Relaxed point defects in Rb2O (Fm-3m)

Each is one defect in a periodic cell, named by the atoms that it adds and removes. Nearby atoms may have rearranged, and its site needn't be the most stable one. Unless it was free, the lattice is the bulk crystal's, which may come from another functional.

N in place of one O atom (NO15Rb32, charge +1, atomic moments summing to 1.3 μB), relaxed in r2SCAN:
48
Lattice="-6.7481 6.7481 -6.7481 6.7481 6.7481 -6.7481 -6.7481 -6.7481 -6.7481" pbc="T T T"
Rb -8.434 5.058 -15.174
Rb -5.057 5.06 -15.141
Rb -5.055 8.437 -15.145
O -10.147 3.347 -13.51
O -3.354 3.356 -13.485
Rb -8.392 1.687 -11.809
Rb -5.071 1.691 -11.814
Rb -1.72 1.735 -11.786
Rb -5.063 5.061 -11.819
Rb -1.693 5.088 -11.805
Rb -1.695 8.409 -11.806
Rb -1.71 11.762 -11.778
Rb -11.697 -1.762 -11.706
Rb -11.71 1.743 -11.718
O -3.326 -0.001 -10.169
O -10.119 0.005 -10.123
O -0.01 3.349 -10.15
O -6.735 3.398 -10.104
O -3.422 6.748 -10.082
O -0.014 10.141 -10.144
Rb -5.036 -5.016 -8.473
Rb -5.029 5.011 -8.465
Rb -8.428 -1.661 -8.432
Rb -5.052 -1.663 -8.446
Rb -8.425 1.676 -8.433
Rb -5.051 1.658 -8.446
Rb -1.682 1.689 -8.432
Rb -1.68 5.059 -8.438
Rb 1.643 5.058 -8.441
Rb -1.685 8.436 -8.437
Rb 1.639 8.436 -8.44
O -6.747 0.001 -6.751
O 0 -0.001 -6.752
O -3.391 3.393 -6.766
O -0.001 6.747 -6.753
O 3.4 3.401 -6.741
Rb -5.067 -1.673 -5.07
Rb -1.691 -1.691 -5.106
Rb -5.066 1.663 -5.07
Rb -1.691 1.686 -5.108
Rb 1.687 1.691 -5.079
Rb -1.637 5.058 -5.062
Rb 1.685 5.061 -5.065
O -3.376 -0.004 -3.378
O 0.016 3.354 -3.36
Rb -1.787 -1.741 -1.786
Rb -1.796 1.765 -1.796
N 0 -0.001 -0.004

N in place of one O atom (NO15Rb32, charge +3), loosely relaxed in r2SCAN:
48
Lattice="-6.7481 6.7481 -6.7481 6.7481 6.7481 -6.7481 -6.7481 -6.7481 -6.7481" pbc="T T T"
N -6.518 6.748 -20.003
Rb -4.966 8.487 -18.453
Rb -4.958 5.033 -18.443
O -3.362 6.745 -16.85
Rb -5.089 5.092 -15.171
Rb -5.076 8.378 -15.181
Rb -5.36 1.763 -15.133
O -3.431 3.35 -13.624
O 0.006 6.741 -13.488
Rb -8.358 4.944 -12.136
Rb -1.774 1.723 -11.953
Rb 1.557 5.023 -11.936
Rb -8.433 -1.651 -11.844
Rb -8.444 1.63 -11.825
Rb -5.101 1.699 -11.845
Rb -5.084 5.081 -11.828
Rb -1.781 5.075 -11.823
Rb -1.793 8.4 -11.805
O -3.384 0.009 -10.277
O -6.868 3.392 -10.176
O -0.033 3.435 -10.222
O -0.035 10.067 -10.209
O -3.524 6.756 -10.134
Rb -1.706 -1.656 -8.669
Rb -1.698 1.7 -8.658
Rb -5.067 -1.672 -8.528
Rb -5.055 1.653 -8.543
Rb -5.198 5.006 -8.5
Rb -1.906 5.092 -8.462
Rb -8.426 -1.598 -8.431
Rb -8.415 1.604 -8.417
Rb 1.368 4.942 -8.354
Rb -1.899 8.448 -8.447
O 3.323 3.394 -6.874
O -3.474 -3.318 -6.779
O -0.066 0.007 -6.822
O -3.461 3.327 -6.786
O -0.074 6.755 -6.813
Rb -1.636 1.771 -5.37
Rb -5.216 1.76 -5.218
Rb 4.984 5.002 -5.211
Rb 1.653 1.698 -5.09
Rb 1.659 5.081 -5.081
O -0.12 3.355 -3.434
Rb -2.028 -1.948 -2.04
Rb -2.002 1.948 -2.018
Rb 1.557 1.724 -1.761
O -0.664 -0.015 -0.688

N in place of one O atom (NO15Rb32, charge +2, atomic moments summing to 1 μB), loosely relaxed in r2SCAN:
48
Lattice="-6.7481 6.7481 -6.7481 6.7481 6.7481 -6.7481 -6.7481 -6.7481 -6.7481" pbc="T T T"
N -6.486 6.75 -19.973
Rb -4.916 4.949 -18.41
Rb -4.923 8.56 -18.417
Rb -5.349 1.76 -15.156
Rb -5.098 5.09 -15.164
Rb -5.091 8.39 -15.17
O -3.441 3.371 -13.582
Rb -8.394 4.97 -12.108
Rb -5.106 1.694 -11.868
Rb -1.782 1.766 -11.923
Rb -1.778 11.716 -11.926
Rb -8.424 1.642 -11.838
Rb -5.109 5.077 -11.846
Rb -1.787 5.086 -11.831
Rb -1.796 8.397 -11.819
O -3.373 0.006 -10.286
O -6.831 3.377 -10.191
O -0.068 3.404 -10.221
O -0.07 10.097 -10.216
O -10.114 0 -10.113
O -3.535 6.754 -10.123
Rb -1.713 -1.666 -8.629
Rb -1.707 1.694 -8.623
Rb -5.078 -1.661 -8.534
Rb -5.071 1.651 -8.547
Rb -5.173 4.971 -8.524
Rb -1.877 5.081 -8.468
Rb -1.872 8.441 -8.456
Rb -8.434 -1.609 -8.438
Rb -8.427 1.611 -8.428
Rb 1.391 4.968 -8.392
O -3.472 -3.346 -6.815
O -6.775 -0.002 -6.777
O -0.061 0.003 -6.836
O -3.465 3.351 -6.82
O 3.308 3.375 -6.833
O -0.087 6.751 -6.809
Rb -1.659 1.759 -5.351
Rb -5.22 -1.714 -5.219
Rb -5.231 1.733 -5.235
Rb 1.63 1.693 -5.105
Rb -1.669 5.091 -5.103
Rb 1.648 5.077 -5.108
O -0.084 3.371 -3.444
Rb -2.009 -1.976 -2.011
Rb -1.994 1.973 -1.997
Rb 1.579 1.768 -1.78
O -0.627 -0.014 -0.652
